Relaxed structures from a DFT study of the asymmetric 49.1° tilt grain boundary about [111], (0 1 -1)/(-4 5 -1) in fcc Ir

They can include metastable forms and reference structures, such as a clean host or a free molecule. Learned potentials proposed many of the starting structures, and made any amorphous part.

A form of the boundary (Ir207), relaxed in r2SCAN:
207
Lattice="6.6597 0 0.0001 0 14.257 -0.0039 2.1874 2.4628 31.6757" pbc="T T T"
Ir 3.33 0 0
Ir 5.554 3.187 0.022
Ir 3.333 4.766 0.021
Ir 1.11 6.339 0.014
Ir 5.549 12.666 0.025
Ir 5.546 0.795 1.347
Ir 3.331 2.388 1.329
Ir 1.113 3.967 1.338
Ir 1.108 13.452 1.335
Ir 5.552 5.56 1.386
Ir 3.337 7.126 1.369
Ir 1.112 8.707 1.354
Ir 5.55 10.285 1.371
Ir 3.326 11.871 1.362
Ir 1.1 1.583 2.658
Ir 5.541 3.183 2.729
Ir 3.34 4.762 2.736
Ir 1.119 6.336 2.724
Ir 5.554 7.92 2.718
Ir 3.331 9.496 2.693
Ir 1.107 11.073 2.7
Ir 5.554 12.673 2.724
Ir 3.325 14.261 2.686
Ir 5.529 0.787 4.035
Ir 3.34 2.378 4.044
Ir 1.106 3.968 4.004
Ir 3.337 11.898 4.042
Ir 3.329 7.134 4.089
Ir 1.11 8.698 4.069
Ir 5.568 10.318 4.06
Ir 1.079 13.439 4.055
Ir 5.548 5.556 4.154
Ir 1.108 1.512 5.279
Ir 5.578 7.94 5.438
Ir 3.331 9.562 5.364
Ir 3.309 14.238 5.366
Ir 5.522 3.106 5.468
Ir 1.114 6.298 5.522
Ir 1.128 11.143 5.454
Ir 5.531 12.762 5.486
Ir 3.356 4.752 5.551
Ir 1.15 3.761 6.552
Ir 3.277 2.26 6.682
Ir 5.572 10.361 6.743
Ir 3.349 7.234 6.76
Ir 1.108 8.783 6.791
Ir 3.346 11.943 6.804
Ir 1.113 13.498 6.777
Ir 5.533 5.589 6.938
Ir 6.587 1.455 7.549
Ir 4.457 14.109 7.731
Ir 5.507 8.096 8.05
Ir 3.463 9.661 7.972
Ir 0.87 11.278 8.1
Ir 2.256 5.355 8.17
Ir 6.545 3.801 8.657
Ir 2.212 0.768 8.842
Ir 4.462 2.276 8.847
Ir 2.155 7.805 9.092
Ir 6.647 13.495 9.194
Ir 6.659 6.271 9.365
Ir 4.361 11.884 9.389
Ir 4.384 4.843 9.563
Ir 2.204 3.272 9.93
Ir 2.204 10.369 10.027
Ir 6.685 1.735 10.235
Ir 6.649 8.86 10.237
Ir 4.42 14.433 10.432
Ir 4.426 7.361 10.463
Ir 2.213 12.937 10.711
Ir 2.224 5.799 10.797
Ir 6.613 11.425 10.921
Ir 6.646 4.281 11.188
Ir 4.45 9.911 11.338
Ir 4.415 2.758 11.422
Ir 2.219 1.207 11.665
Ir 2.228 8.355 11.702
Ir 6.656 13.938 11.934
Ir 6.647 6.836 12.016
Ir 4.434 12.439 12.19
Ir 4.426 5.311 12.292
Ir 2.22 3.772 12.616
Ir 2.196 10.923 12.561
Ir 6.656 2.234 12.896
Ir 6.642 9.392 12.864
Ir 4.43 7.86 13.162
Ir 4.425 14.98 13.154
Ir 2.201 13.441 13.437
Ir 2.216 6.325 13.48
Ir 6.639 11.924 13.73
Ir 6.65 4.8 13.787
Ir 4.421 10.399 14.034
Ir 4.435 3.275 14.086
Ir 2.208 1.731 14.352
Ir 2.21 8.867 14.354
Ir 6.639 14.465 14.638
Ir 6.65 7.344 14.659
Ir 4.422 12.938 14.9
Ir 4.43 5.814 14.973
Ir 2.2 11.408 15.226
Ir 2.208 4.282 15.267
Ir 6.642 9.888 15.525
Ir 6.644 2.756 15.574
Ir 4.424 8.356 15.838
Ir 4.424 15.484 15.834
Ir 2.203 13.955 16.103
Ir 2.206 6.823 16.151
Ir 6.64 12.429 16.409
Ir 6.647 5.303 16.451
Ir 4.418 10.898 16.704
Ir 4.426 3.773 16.776
Ir 2.208 2.246 17.038
Ir 2.198 9.367 17.017
Ir 6.637 7.844 17.322
Ir 6.64 14.98 17.325
Ir 4.426 6.312 17.642
Ir 4.413 13.436 17.591
Ir 2.209 4.788 17.947
Ir 2.198 11.911 17.89
Ir 6.647 3.27 18.239
Ir 6.632 10.386 18.196
Ir 4.422 1.732 18.522
Ir 4.418 8.851 18.515
Ir 2.206 7.319 18.813
Ir 2.192 14.478 18.78
Ir 6.652 5.788 19.115
Ir 6.627 12.939 19.06
Ir 4.421 11.4 19.384
Ir 4.414 4.272 19.486
Ir 2.191 2.773 19.742
Ir 2.201 9.875 19.66
Ir 6.62 8.356 19.975
Ir 6.628 15.504 20.011
Ir 4.397 6.8 20.338
Ir 4.433 13.953 20.255
Ir 2.201 12.43 20.488
Ir 2.234 5.286 20.755
Ir 6.624 10.913 20.88
Ir 6.635 3.774 20.965
Ir 4.428 2.278 21.245
Ir 4.422 9.35 21.214
Ir 2.199 7.851 21.439
Ir 2.162 14.976 21.442
Ir 6.644 6.343 21.649
Ir 6.644 13.439 21.746
Ir 4.464 11.868 22.114
Ir 4.486 4.827 22.287
Ir 2.189 10.44 22.311
Ir 2.201 3.216 22.483
Ir 6.693 8.906 22.584
Ir 4.386 14.435 22.83
Ir 6.636 15.943 22.834
Ir 2.303 12.91 23.019
Ir 6.591 11.356 23.506
Ir 7.978 5.433 23.576
Ir 3.341 8.615 23.627
Ir 5.385 7.05 23.704
Ir 4.39 2.602 23.945
Ir 2.26 15.256 24.127
Ir 3.315 11.122 24.738
Ir 7.734 3.213 24.899
Ir 5.501 4.769 24.873
Ir 3.275 6.35 24.933
Ir 7.74 7.928 24.885
Ir 5.498 9.478 24.916
Ir 5.57 14.451 24.994
Ir 7.697 12.95 25.125
Ir 5.491 11.959 26.125
Ir 3.317 3.949 26.19
Ir 7.72 5.568 26.222
Ir 3.269 8.772 26.238
Ir 7.733 10.413 26.154
Ir 3.326 13.605 26.209
Ir 5.539 2.473 26.311
Ir 5.517 7.149 26.313
Ir 7.739 15.199 26.397
Ir 3.299 11.155 27.522
Ir 7.769 3.272 27.621
Ir 5.51 4.813 27.634
Ir 3.279 6.394 27.616
Ir 7.738 8.013 27.607
Ir 5.518 9.577 27.588
Ir 5.507 14.333 27.633
Ir 3.319 15.924 27.642
Ir 7.741 12.743 27.673
Ir 5.508 11.949 28.94
Ir 3.307 13.528 28.948
Ir 5.522 2.45 28.99
Ir 3.294 4.038 28.952
Ir 7.74 5.638 28.976
Ir 5.516 7.215 28.983
Ir 3.294 8.791 28.958
Ir 7.728 10.376 28.952
Ir 7.747 15.128 29.018
Ir 7.74 3.259 30.342
Ir 5.521 4.84 30.314
Ir 3.298 6.426 30.305
Ir 7.736 8.004 30.323
Ir 5.51 9.585 30.307
Ir 3.296 11.151 30.29
Ir 7.734 12.744 30.339
Ir 5.516 14.323 30.347
Ir 3.302 15.916 30.329
Ir 3.299 4.045 31.651
Ir 7.737 10.372 31.662
Ir 5.514 11.945 31.655
Ir 3.293 13.524 31.654
